BaLa4 (I4/mmm)

The starting structure is a guess, made by putting other elements into another crystal's structure, and relaxing or resizing it with learned potentials.

r2SCAN: meta-GGA DFT (our DFT code), gave the structure
HSE06: hybrid DFT (our DFT code), at the r2SCAN geometry
PBEsol: plane-wave DFT (our DFT code), relaxed for itself
PET-OMat-S: machine-learned potential, relaxed for itself

Computing times, on virtual CPUs of a shared AMD EPYC server
Method | k-points | One run
r2SCAN (our DFT code) | 9×9×9 | 74 s on 1 CPU
r2SCAN (VASP) | 9×9×9 | not given
PBEsol (our DFT code) | 9×9×9 | 52 s on 1 CPU
r2SCAN+SOC (our DFT code) | 9×9×9 | 2.4 min on 2 CPUs
TASK (VASP) | 9×9×9 | not given
HSE06 (our DFT code) | 9×9×9 | 40 s on 16 CPUs
HSEsol (our DFT code) | 9×9×9 | 38 s on 16 CPUs
PET-OMat-S | n/a | under 1 s on 1 CPU
One run is the wall time to compute the 5-atom cell from scratch, at fixed geometry with those k-points, plus any analysis of its bands, orbitals and charges, which differs between methods.

HSE06 tends to make a metal's bands too wide and its moments too large, so a GGA is often nearer to measurement. The density of states is a broadened average over interpolated bands, and can be 20% or more from the value at the Fermi level itself.

Property | r2SCAN | HSE06 | PBEsol | PET-OMat-S
Formation energy (eV/atom) | 0.067 | n/a | 0.059 | 0.069
Volume per atom (Å³) | 40.93 | n/a | 36.83 | 40.55
Bulk modulus (GPa) | n/a | n/a | 21 | 18
Density of states at E_F (states/eV per atom) | 1.49 | 1.22 | 1.54 | n/a
Shear modulus (GPa) | n/a | n/a | 15 | 11
Debye temperature from elasticity (K) | n/a | n/a | 154 | 132
Highest phonon at Γ (cm⁻¹) | n/a | n/a | 92 | 92

It has no band gap in r2SCAN, and the states at the Fermi level are mainly La d. It has none in HSE06 or HSEsol either.

At 0 K, PBEsol finds no imaginary vibration at the zone centre. In r2SCAN it is unstable against its elements.

{"space_group": "I4/mmm (No. 139)", "abc_angstrom": [3.818, 3.818, 28.077], "angles": [90, 90, 90], "sites": [["Ba", "2a", 0, 0, 0], ["La", "4e", 0, 0, 0.202], ["La", "4e", 0, 0, 0.3842]]}